Relaxed crystal structures

ThCr4Al8 (I4/mmm), relaxed in LDA:
{"group": "I4/mmm", "cell": {"a": 8.862, "c": 4.923}, "sites": [["Th", "2a", 0, 0, 0], ["Cr", "8f", 0.25, 0.25, 0.25], ["Al", "8i", 0.3446, 0, 0], ["Al", "8j", 0.2747, 0.5, 0]]}

LiCr4Ga8 (I4/mmm), relaxed in r2SCAN:
{"group": "I4/mmm", "cell": {"a": 8.837, "c": 5.342}, "sites": [["Li", "2a", 0, 0, 0], ["Cr", "8f", 0.25, 0.25, 0.25], ["Ga", "8i", 0.3238, 0, 0], ["Ga", "8j", 0.263, 0.5, 0]]}

ErCr4Ga4Al4 (I4/mmm), relaxed in r2SCAN:
{"group": "I4/mmm", "cell": {"a": 8.976, "c": 5.128}, "sites": [["Er", "2a", 0, 0, 0], ["Cr", "8f", 0.25, 0.25, 0.25], ["Al", "8i", 0.3487, 0, 0], ["Ga", "8j", 0.2722, 0.5, 0]]}
